Relaxed structures from a DFT study of the etch step (*O)3Si(OH) + HCl(g) → (*O)3SiCl + H2O(g) (HCl replacing OH) on α-cristobalite SiO2(101) with 4.9 single silanols per nm²

They can include metastable forms and reference structures, such as a clean host or a free molecule. Learned potentials proposed many of the starting structures, and made any amorphous part.

A slab (ClH17O64Si32), relaxed in r2SCAN+rVV10 with the first 40 atoms held:
114
Lattice="12.8567 0 0 -2.0524 12.6918 0 0 0 22.5" pbc="T T F"
H 7.08 2.814 6
H 3.353 5.987 6
H -0.375 9.16 6
H 8.755 12.333 6
H 1.73 0.184 6.474
H 10.859 3.357 6.474
H 7.132 6.53 6.474
H 3.405 9.703 6.474
O 5.86 1.102 7.332
O 2.133 4.275 7.332
O 11.262 7.448 7.332
O 7.535 10.621 7.332
Si 6.589 2.542 7.355
Si 2.862 5.715 7.355
Si -0.866 8.888 7.355
Si 8.264 12.061 7.355
Si 2.254 0.295 7.843
O 9.267 0.518 7.774
Si 11.383 3.467 7.843
O 5.539 3.691 7.774
Si 7.656 6.64 7.843
O 1.812 6.864 7.774
Si 3.929 9.813 7.843
O 10.941 10.037 7.774
O 0 2.816 7.898
O 9.129 5.989 7.898
O 5.402 9.162 7.898
O 1.675 12.335 7.898
Si 5.232 0.017 8.345
O 2.383 1.84 8.29
Si 1.505 3.19 8.345
O 11.512 5.013 8.29
Si 10.634 6.363 8.345
O 7.785 8.186 8.29
Si 6.907 9.536 8.345
O 4.058 11.358 8.29
O 7.806 2.577 8.414
O 4.078 5.75 8.414
O 0.351 8.923 8.414
O 9.481 12.096 8.414
Si 9.106 1.72 8.853
O 10.408 2.676 8.864
Si 5.377 4.893 8.856
O 6.681 5.847 8.863
Si 1.65 8.065 8.855
O 2.953 9.02 8.863
Si 10.778 11.238 8.853
O -0.774 12.191 8.864
O 5.254 0.639 9.834
O 1.525 3.829 9.823
O 10.653 7.001 9.824
O 6.936 10.176 9.822
O 8.914 1.154 10.354
O 5.182 4.337 10.361
O 1.453 7.507 10.359
O 10.565 10.672 10.351
O 0.068 2.156 11.23
O 9.189 5.336 11.234
O 5.469 8.494 11.211
O 1.717 11.676 11.241
Si 4.573 0.391 11.272
Si 0.848 3.577 11.261
Si 9.976 6.753 11.263
Si 6.252 9.913 11.251
O 3.571 1.61 11.606
O -0.172 4.783 11.593
O 8.957 7.962 11.591
O 5.221 11.114 11.574
Si 9.379 1.361 11.893
Si 5.644 4.536 11.904
Si 1.912 7.703 11.901
Si 11.031 10.87 11.89
O 10.851 0.759 12.144
O 7.118 3.934 12.145
O 3.39 7.11 12.143
O -0.355 10.25 12.114
O 9.483 2.923 12.284
O 5.752 6.098 12.306
O 2.02 9.266 12.306
O -1.696 12.432 12.281
O 5.724 0.378 12.413
Si 12.4 1.131 12.381
O 2.009 3.597 12.388
Si 8.665 4.31 12.384
O 11.134 6.77 12.392
Si 4.936 7.487 12.374
O 7.397 9.937 12.391
Si 1.182 10.643 12.377
Si -0.405 5.9 12.747
Si 8.72 9.074 12.749
Si 5.019 12.232 12.726
O 8.318 0.559 12.818
Si 3.328 2.734 12.751
O 4.595 3.734 12.839
O 0.865 6.899 12.835
O 9.983 10.08 12.835
O -0.224 1.838 13.83
O 8.889 5.016 13.836
O 5.158 8.235 13.81
O 1.362 11.357 13.834
H 0.672 1.779 14.189
O 2.974 2.008 14.163
H 9.779 4.942 14.206
O -0.751 5.17 14.159
H 6.048 8.166 14.184
O 8.366 8.34 14.156
H 4.966 10.519 14.171
O 4.781 11.469 14.158
H 3.323 1.122 14.311
H -0.4 4.284 14.305
H 8.719 7.455 14.304
H 2.207 11.219 14.277
H 5.693 12.222 15.646
Cl 8.421 0.031 16.631

A slab (ClH17O64Si32), relaxed in r2SCAN+rVV10 with the first 40 atoms held:
114
Lattice="12.8567 0 0 -2.0524 12.6918 0 0 0 22.5" pbc="T T F"
H 7.08 2.814 6
H 3.353 5.987 6
H -0.375 9.16 6
H 8.755 12.333 6
H 1.73 0.184 6.474
H 10.859 3.357 6.474
H 7.132 6.53 6.474
H 3.405 9.703 6.474
O 5.86 1.102 7.332
O 2.133 4.275 7.332
O 11.262 7.448 7.332
O 7.535 10.621 7.332
Si 6.589 2.542 7.355
Si 2.862 5.715 7.355
Si -0.866 8.888 7.355
Si 8.264 12.061 7.355
Si 2.254 0.295 7.843
O 9.267 0.518 7.774
Si 11.383 3.467 7.843
O 5.539 3.691 7.774
Si 7.656 6.64 7.843
O 1.812 6.864 7.774
Si 3.929 9.813 7.843
O 10.941 10.037 7.774
O 0 2.816 7.898
O 9.129 5.989 7.898
O 5.402 9.162 7.898
O 1.675 12.335 7.898
Si 5.232 0.017 8.345
O 2.383 1.84 8.29
Si 1.505 3.19 8.345
O 11.512 5.013 8.29
Si 10.634 6.363 8.345
O 7.785 8.186 8.29
Si 6.907 9.536 8.345
O 4.058 11.358 8.29
O 7.806 2.577 8.414
O 4.078 5.75 8.414
O 0.351 8.923 8.414
O 9.481 12.096 8.414
Si 9.106 1.72 8.85
O 10.408 2.675 8.863
Si 5.379 4.893 8.854
O 6.681 5.848 8.863
Si 1.649 8.065 8.855
O 2.953 9.02 8.864
Si 10.776 11.238 8.85
O -0.773 12.188 8.865
O 5.255 0.63 9.836
O 1.536 3.815 9.832
O 10.669 7.009 9.82
O 6.919 10.183 9.823
O 8.922 1.146 10.349
O 10.533 10.672 10.342
O 5.197 4.328 10.357
O 1.454 7.494 10.353
O 0.122 2.109 11.242
O 9.235 5.315 11.214
O 5.498 8.492 11.233
Si 4.606 0.395 11.291
Si 0.883 3.54 11.278
Si 10.007 6.738 11.26
Si 6.276 9.911 11.273
O 1.749 11.683 11.303
O 3.605 1.616 11.622
O -0.148 4.733 11.625
O 8.977 7.929 11.608
O 5.247 11.101 11.651
Si 9.426 1.352 11.874
Si 5.692 4.53 11.888
Si 1.938 7.678 11.89
Si 11.06 10.824 11.864
O -0.327 10.18 11.989
O 10.891 0.718 12.098
O 7.166 3.916 12.115
O 3.418 7.072 12.098
O 9.549 2.913 12.263
O 5.802 6.092 12.284
O 2.046 9.236 12.301
O -1.647 12.379 12.296
O 5.781 0.41 12.406
Si 12.437 1.076 12.375
O 2.037 3.554 12.411
Si 8.713 4.29 12.362
O 11.172 6.749 12.381
Si 4.955 7.463 12.371
O 7.449 9.931 12.383
Si 1.186 10.598 12.376
O 8.373 0.578 12.827
Si 3.386 2.739 12.774
O 4.652 3.74 12.842
Si -0.374 5.877 12.753
O 0.905 6.862 12.83
Si 8.753 9.052 12.756
O 10.035 10.036 12.837
Si 5.066 12.265 12.758
O -0.231 1.767 13.838
O 8.929 4.992 13.817
O 5.121 8.173 13.828
O 1.353 11.157 13.886
H 1.071 12.047 14.111
H 0.639 1.681 14.246
O 3.079 2.026 14.2
H 9.826 4.939 14.177
O -0.742 5.18 14.178
H 6.014 8.191 14.195
O 8.396 8.336 14.171
O 4.885 11.607 14.248
H 8.731 7.445 14.318
H 4.639 10.674 14.287
H -0.347 4.322 14.368
H 3.816 1.726 14.757
H 3.888 12.518 15.309
Cl 5.205 0.574 16.115

A slab (ClH15O63Si32), relaxed in r2SCAN+rVV10 with the first 40 atoms held:
111
Lattice="12.8567 0 0 -2.0524 12.6918 0 0 0 22.5" pbc="T T F"
H 7.08 2.814 6
H 3.353 5.987 6
H -0.375 9.16 6
H 8.755 12.333 6
H 1.73 0.184 6.474
H 10.859 3.357 6.474
H 7.132 6.53 6.474
H 3.405 9.703 6.474
O 5.86 1.102 7.332
O 2.133 4.275 7.332
O 11.262 7.448 7.332
O 7.535 10.621 7.332
Si 6.589 2.542 7.355
Si 2.862 5.715 7.355
Si -0.866 8.888 7.355
Si 8.264 12.061 7.355
Si 2.254 0.295 7.843
O 9.267 0.518 7.774
Si 11.383 3.467 7.843
O 5.539 3.691 7.774
Si 7.656 6.64 7.843
O 1.812 6.864 7.774
Si 3.929 9.813 7.843
O 10.941 10.037 7.774
O 0 2.816 7.898
O 9.129 5.989 7.898
O 5.402 9.162 7.898
O 1.675 12.335 7.898
Si 5.232 0.017 8.345
O 2.383 1.84 8.29
Si 1.505 3.19 8.345
O 11.512 5.013 8.29
Si 10.634 6.363 8.345
O 7.785 8.186 8.29
Si 6.907 9.536 8.345
O 4.058 11.358 8.29
O 7.806 2.577 8.414
O 4.078 5.75 8.414
O 0.351 8.923 8.414
O 9.481 12.096 8.414
Si 9.108 1.722 8.848
O 10.408 2.677 8.863
Si 5.377 4.891 8.853
O 6.678 5.848 8.863
Si 1.649 8.064 8.854
O 2.953 9.02 8.864
Si 10.778 11.237 8.852
O -0.773 12.191 8.864
O 5.258 0.642 9.833
O 1.535 3.837 9.82
O 10.665 7.014 9.818
O 6.899 10.164 9.835
O 8.936 1.15 10.349
O 5.193 4.296 10.344
O 10.564 10.669 10.348
O 1.443 7.495 10.351
O 0.115 2.148 11.231
O 9.185 5.366 11.215
Si 4.595 0.393 11.278
Si 0.875 3.578 11.264
Si 9.99 6.771 11.257
O 5.477 8.531 11.329
Si 6.274 9.936 11.304
O 1.773 11.662 11.266
O 3.575 1.597 11.616
O -0.16 4.768 11.603
O 8.984 7.983 11.597
O 5.275 11.164 11.659
Si 9.438 1.396 11.868
Si 5.678 4.51 11.876
Si 1.935 7.67 11.886
Si 11.072 10.859 11.874
O 10.895 0.762 12.127
O 7.154 3.902 12.116
O 3.403 7.042 12.085
O -0.313 10.227 12.051
O 9.562 2.962 12.226
O 5.793 6.077 12.232
O 2.058 9.231 12.294
O -1.646 12.421 12.265
O 5.76 0.427 12.408
Si 12.448 1.117 12.374
O 2.041 3.607 12.386
Si 8.692 4.317 12.354
O 11.149 6.764 12.384
Si 4.935 7.436 12.404
O 7.459 9.972 12.399
Si 1.218 10.605 12.37
Si 3.354 2.737 12.75
Si -0.393 5.895 12.746
O 8.368 0.65 12.828
O 4.636 3.718 12.829
O 0.884 6.884 12.834
Si 8.765 9.091 12.762
O 10.042 10.081 12.846
Si 5.07 12.329 12.756
O -0.184 1.807 13.833
O 8.908 5.002 13.817
O 1.363 11.292 13.842
O 5.044 8.012 13.91
H 0.717 1.76 14.183
O 2.996 2.028 14.172
H 9.808 4.955 14.169
O -0.753 5.177 14.163
O 8.434 8.363 14.175
H -0.375 4.308 14.331
H 8.726 7.453 14.292
H 5.918 8.222 14.257
H 3.399 1.174 14.357
H 2.129 11.03 14.362
Cl 4.83 11.504 14.607

A slab (ClH15O63Si32), relaxed in r2SCAN+rVV10 with the first 40 atoms held:
111
Lattice="12.8567 0 0 -2.0524 12.6918 0 0 0 22.5" pbc="T T F"
H 7.08 2.814 6
H 3.353 5.987 6
H -0.375 9.16 6
H 8.755 12.333 6
H 1.73 0.184 6.474
H 10.859 3.357 6.474
H 7.132 6.53 6.474
H 3.405 9.703 6.474
O 5.86 1.102 7.332
O 2.133 4.275 7.332
O 11.262 7.448 7.332
O 7.535 10.621 7.332
Si 6.589 2.542 7.355
Si 2.862 5.715 7.355
Si -0.866 8.888 7.355
Si 8.264 12.061 7.355
Si 2.254 0.295 7.843
O 9.267 0.518 7.774
Si 11.383 3.467 7.843
O 5.539 3.691 7.774
Si 7.656 6.64 7.843
O 1.812 6.864 7.774
Si 3.929 9.813 7.843
O 10.941 10.037 7.774
O 0 2.816 7.898
O 9.129 5.989 7.898
O 5.402 9.162 7.898
O 1.675 12.335 7.898
Si 5.232 0.017 8.345
O 2.383 1.84 8.29
Si 1.505 3.19 8.345
O 11.512 5.013 8.29
Si 10.634 6.363 8.345
O 7.785 8.186 8.29
Si 6.907 9.536 8.345
O 4.058 11.358 8.29
O 7.806 2.577 8.414
O 4.078 5.75 8.414
O 0.351 8.923 8.414
O 9.481 12.096 8.414
Si 9.108 1.721 8.849
Si 10.779 11.239 8.848
O 10.408 2.676 8.863
Si 5.376 4.891 8.854
O 6.678 5.847 8.864
Si 1.648 8.065 8.853
O 2.954 9.018 8.864
O -0.772 12.191 8.864
O 5.269 0.64 9.834
O 1.544 3.841 9.817
O 10.642 7.005 9.825
O 6.922 10.153 9.837
O 8.935 1.138 10.347
O 5.175 4.303 10.345
O 10.57 10.669 10.342
O 1.433 7.51 10.355
O 0.124 2.144 11.211
Si 4.617 0.366 11.279
Si 0.889 3.57 11.261
O 9.211 5.355 11.271
Si 10.003 6.767 11.287
O 5.49 8.505 11.315
Si 6.309 9.899 11.303
O 1.822 11.622 11.254
O 3.582 1.548 11.634
O -0.143 4.756 11.613
O 8.999 7.976 11.649
O 5.292 11.118 11.655
Si 9.455 1.373 11.863
Si 5.68 4.478 11.876
Si 1.947 7.654 11.883
Si -1.757 10.865 11.858
O 3.42 7.021 12.035
O -0.288 10.217 12.016
O 10.916 0.74 12.101
O 7.156 3.859 12.061
O 9.565 2.935 12.23
O -1.603 12.428 12.242
O 5.79 6.037 12.278
O 2.082 9.209 12.333
O 5.789 0.396 12.405
Si 12.465 1.109 12.354
O 2.059 3.58 12.378
Si 8.682 4.284 12.371
O 11.192 6.768 12.381
Si 4.95 7.406 12.387
O 7.47 9.927 12.417
Si 1.237 10.586 12.362
Si 5.097 12.294 12.736
O 8.399 0.602 12.827
Si 3.36 2.701 12.756
O 4.65 3.671 12.83
Si -0.369 5.882 12.759
O 0.919 6.861 12.843
Si 8.815 9.102 12.809
O 10.072 10.115 12.842
O -0.183 1.802 13.814
O 1.354 11.304 13.824
O 8.786 4.906 13.862
O 5.175 7.947 13.899
H 4.978 8.864 14.112
H 0.714 1.759 14.175
O 2.995 1.999 14.179
H 9.665 5.088 14.215
O -0.714 5.17 14.177
H 3.358 1.123 14.344
H -0.418 4.263 14.307
O 8.698 8.465 14.284
H 2.083 11.026 14.386
H 7.985 7.844 14.455
Cl 4.844 11.423 14.585

A slab (ClH15O63Si32), relaxed in r2SCAN+rVV10 with the first 40 atoms held:
111
Lattice="12.8567 0 0 -2.0524 12.6918 0 0 0 22.5" pbc="T T F"
H 7.08 2.814 6
H 3.353 5.987 6
H -0.375 9.16 6
H 8.755 12.333 6
H 1.73 0.184 6.474
H 10.859 3.357 6.474
H 7.132 6.53 6.474
H 3.405 9.703 6.474
O 5.86 1.102 7.332
O 2.133 4.275 7.332
O 11.262 7.448 7.332
O 7.535 10.621 7.332
Si 6.589 2.542 7.355
Si 2.862 5.715 7.355
Si -0.866 8.888 7.355
Si 8.264 12.061 7.355
Si 2.254 0.295 7.843
O 9.267 0.518 7.774
Si 11.383 3.467 7.843
O 5.539 3.691 7.774
Si 7.656 6.64 7.843
O 1.812 6.864 7.774
Si 3.929 9.813 7.843
O 10.941 10.037 7.774
O 0 2.816 7.898
O 9.129 5.989 7.898
O 5.402 9.162 7.898
O 1.675 12.335 7.898
Si 5.232 0.017 8.345
O 2.383 1.84 8.29
Si 1.505 3.19 8.345
O 11.512 5.013 8.29
Si 10.634 6.363 8.345
O 7.785 8.186 8.29
Si 6.907 9.536 8.345
O 4.058 11.358 8.29
O 7.806 2.577 8.414
O 4.078 5.75 8.414
O 0.351 8.923 8.414
O 9.481 12.096 8.414
Si 9.109 1.721 8.848
Si 10.778 11.238 8.846
O 10.408 2.677 8.863
Si 5.376 4.891 8.854
O 6.679 5.847 8.864
Si 1.648 8.065 8.853
O 2.952 9.019 8.865
O -0.772 12.189 8.865
O 5.265 0.627 9.841
O 1.548 3.842 9.817
O 10.646 7.007 9.824
O 6.924 10.159 9.834
O 8.944 1.136 10.346
O 5.18 4.308 10.347
O 10.55 10.662 10.334
O 1.434 7.505 10.353
O 0.157 2.125 11.21
Si 4.639 0.377 11.303
Si 0.899 3.562 11.261
O 9.222 5.351 11.265
Si 10.01 6.764 11.286
O 5.489 8.517 11.31
Si 6.312 9.91 11.302
O 1.828 11.641 11.315
O -0.148 4.734 11.617
O 3.611 1.569 11.651
O 9.004 7.968 11.655
O 5.303 11.131 11.659
Si -1.755 10.843 11.841
Si 9.474 1.371 11.859
Si 5.694 4.494 11.874
Si 1.949 7.645 11.881
O 3.427 7.023 12.028
O -0.291 10.171 11.962
O 10.937 0.739 12.092
O 7.167 3.865 12.059
O 9.582 2.934 12.222
O -1.586 12.403 12.234
Si 12.49 1.09 12.348
O 5.807 6.055 12.269
O 2.064 9.196 12.346
O 5.819 0.413 12.418
O 2.068 3.588 12.38
Si 8.696 4.28 12.367
O 11.201 6.761 12.379
Si 4.955 7.417 12.38
O 7.48 9.929 12.41
Si 1.218 10.573 12.364
O 8.425 0.606 12.83
Si 3.379 2.726 12.764
O 4.663 3.701 12.839
Si -0.367 5.867 12.757
O 0.928 6.837 12.84
Si 8.817 9.099 12.809
O 10.086 10.1 12.844
Si 5.12 12.297 12.755
O -0.151 1.774 13.811
O 1.323 11.305 13.817
O 8.804 4.9 13.858
O 5.175 7.961 13.893
H 4.942 8.87 14.107
H 0.752 1.746 14.157
O 3.009 2.041 14.195
H 9.684 5.08 14.209
O -0.715 5.164 14.179
H -0.409 4.261 14.317
O 8.695 8.47 14.288
H 3.477 1.234 14.429
H 7.956 7.881 14.468
H 1.19 10.769 14.602
Cl 4.908 11.43 14.597

A slab (ClH15O63Si32), relaxed in r2SCAN+rVV10 with the first 40 atoms held:
111
Lattice="12.8567 0 0 -2.0524 12.6918 0 0 0 22.5" pbc="T T F"
H 7.08 2.814 6
H 3.353 5.987 6
H -0.375 9.16 6
H 8.755 12.333 6
H 1.73 0.184 6.474
H 10.859 3.357 6.474
H 7.132 6.53 6.474
H 3.405 9.703 6.474
O 5.86 1.102 7.332
O 2.133 4.275 7.332
O 11.262 7.448 7.332
O 7.535 10.621 7.332
Si 6.589 2.542 7.355
Si 2.862 5.715 7.355
Si -0.866 8.888 7.355
Si 8.264 12.061 7.355
Si 2.254 0.294 7.843
O 9.266 0.518 7.774
Si 11.383 3.467 7.843
O 5.539 3.691 7.774
Si 7.656 6.64 7.843
O 1.812 6.864 7.774
Si 3.929 9.813 7.843
O 10.942 10.037 7.774
O 0 2.816 7.898
O 9.129 5.989 7.898
O 5.402 9.162 7.898
O 1.675 12.335 7.898
Si 5.232 0.017 8.345
O 2.383 1.84 8.29
Si 1.505 3.19 8.345
O 11.512 5.013 8.29
Si 10.634 6.363 8.345
O 7.785 8.186 8.29
Si 6.907 9.536 8.345
O 4.058 11.358 8.29
O 7.806 2.577 8.414
O 4.078 5.75 8.414
O 0.351 8.923 8.414
O 9.48 12.096 8.414
Si 9.108 1.722 8.848
O 10.409 2.677 8.863
Si 5.378 4.891 8.853
O 6.678 5.849 8.863
Si 1.649 8.065 8.854
O 2.953 9.02 8.865
Si 10.778 11.237 8.852
O -0.774 12.19 8.865
O 5.258 0.64 9.834
O 1.535 3.837 9.821
O 10.665 7.016 9.817
O 6.899 10.166 9.834
O 8.938 1.149 10.349
O 5.196 4.296 10.344
O 10.559 10.668 10.346
O 1.446 7.497 10.352
O 0.116 2.15 11.236
O 9.186 5.368 11.214
Si 4.595 0.397 11.28
Si 0.875 3.58 11.265
Si 9.989 6.773 11.255
O 5.476 8.536 11.327
Si 6.274 9.94 11.302
O 1.768 11.669 11.271
O 3.58 1.605 11.616
O -0.159 4.772 11.605
O 8.983 7.985 11.595
O 5.276 11.168 11.659
Si 9.44 1.397 11.869
Si 5.68 4.515 11.876
Si 1.936 7.675 11.887
Si 11.071 10.857 11.871
O -0.315 10.223 12.044
O 10.896 0.764 12.132
O 7.156 3.907 12.122
O 3.404 7.047 12.09
O 9.563 2.964 12.222
O 5.794 6.082 12.229
O 2.058 9.236 12.296
O -1.646 12.418 12.26
O 5.761 0.43 12.41
Si 12.45 1.115 12.377
O 2.041 3.612 12.386
Si 8.695 4.32 12.354
O 11.149 6.769 12.382
Si 4.937 7.441 12.404
O 7.46 9.976 12.397
Si 1.213 10.608 12.37
Si -0.393 5.901 12.746
O 8.368 0.654 12.828
Si 3.356 2.743 12.751
O 4.637 3.725 12.831
O 0.885 6.887 12.834
Si 8.764 9.092 12.761
O 10.042 10.079 12.846
Si 5.072 12.332 12.758
O -0.178 1.798 13.837
O 8.918 5.003 13.817
O 1.352 11.292 13.843
O 5.053 8.017 13.91
H 0.727 1.757 14.179
O 2.993 2.039 14.174
H 9.822 4.962 14.161
O -0.76 5.188 14.163
O 8.427 8.364 14.172
H 8.726 7.456 14.294
H 5.93 8.223 14.251
H 3.42 1.202 14.381
H -0.36 4.333 14.354
H 2.089 10.995 14.386
Cl 4.838 11.508 14.608

A slab (ClH15O63Si32), relaxed in r2SCAN+rVV10 with the first 40 atoms held:
111
Lattice="12.8567 0 0 -2.0524 12.6918 0 0 0 22.5" pbc="T T F"
H 7.08 2.814 6
H 3.353 5.987 6
H -0.375 9.16 6
H 8.755 12.333 6
H 1.73 0.184 6.474
H 10.859 3.357 6.474
H 7.132 6.53 6.474
H 3.405 9.703 6.474
O 5.86 1.102 7.332
O 2.133 4.275 7.332
O 11.262 7.448 7.332
O 7.535 10.621 7.332
Si 6.589 2.542 7.355
Si 2.862 5.715 7.355
Si -0.866 8.888 7.355
Si 8.264 12.061 7.355
Si 2.254 0.295 7.843
O 9.267 0.518 7.774
Si 11.383 3.467 7.843
O 5.539 3.691 7.774
Si 7.656 6.64 7.843
O 1.812 6.864 7.774
Si 3.929 9.813 7.843
O 10.941 10.037 7.774
O 0 2.816 7.898
O 9.129 5.989 7.898
O 5.402 9.162 7.898
O 1.675 12.335 7.898
Si 5.232 0.017 8.345
O 2.383 1.84 8.29
Si 1.505 3.19 8.345
O 11.512 5.013 8.29
Si 10.634 6.363 8.345
O 7.785 8.186 8.29
Si 6.907 9.536 8.345
O 4.058 11.358 8.29
O 7.806 2.577 8.414
O 4.078 5.75 8.414
O 0.351 8.923 8.414
O 9.481 12.096 8.414
Si 9.104 1.721 8.842
Si 5.38 4.892 8.849
O 10.41 2.672 8.865
O 6.679 5.85 8.863
Si 1.65 8.065 8.86
O 2.953 9.02 8.863
Si 10.775 11.238 8.851
O -0.774 12.189 8.867
O 5.266 0.634 9.836
O 1.547 3.8 9.84
O 10.679 7.018 9.816
O 6.911 10.171 9.83
O 8.886 1.142 10.33
O 5.217 4.289 10.339
O 10.527 10.681 10.345
O 1.461 7.51 10.366
O 9.261 5.317 11.201
Si 4.632 0.392 11.295
O 0.144 2.123 11.294
Si 0.924 3.542 11.303
Si 10.027 6.742 11.259
O 5.495 8.537 11.315
Si 6.295 9.938 11.301
O 1.798 11.671 11.315
O 3.612 1.601 11.627
O -0.104 4.738 11.644
O 8.991 7.923 11.618
O 5.303 11.161 11.672
Si 9.446 1.349 11.829
Si 5.736 4.525 11.855
Si 1.957 7.687 11.903
O -0.304 10.182 11.941
Si 11.078 10.816 11.86
O 10.896 0.661 11.976
O 7.207 3.903 12.095
O 3.43 7.061 12.092
O 9.612 2.909 12.206
O 5.839 6.092 12.197
Si 8.756 4.274 12.338
O 2.049 9.238 12.341
O -1.653 12.366 12.325
O 5.807 0.436 12.411
Si 12.416 1.053 12.354
O 2.089 3.55 12.426
O 11.192 6.745 12.38
Si 4.968 7.442 12.395
O 7.491 9.951 12.387
Si 1.194 10.605 12.386
O 8.409 0.63 12.836
Si 3.445 2.737 12.769
O 4.7 3.752 12.831
Si -0.35 5.885 12.762
O 0.924 6.871 12.848
Si 8.778 9.051 12.763
O 10.074 10.017 12.845
Si 5.099 12.315 12.784
O 12.54 1.781 13.81
O 8.977 4.945 13.806
O 5.108 7.996 13.906
O 1.251 11.216 13.881
H 1.159 12.164 14.016
H 9.887 4.929 14.137
O 3.294 1.977 14.203
O -0.726 5.184 14.186
H 5.989 8.213 14.231
O 8.426 8.346 14.184
H 8.741 7.447 14.325
H -0.3 4.343 14.379
H 12.522 1.224 14.59
Cl 4.885 11.508 14.628
H 3.899 2.236 14.901
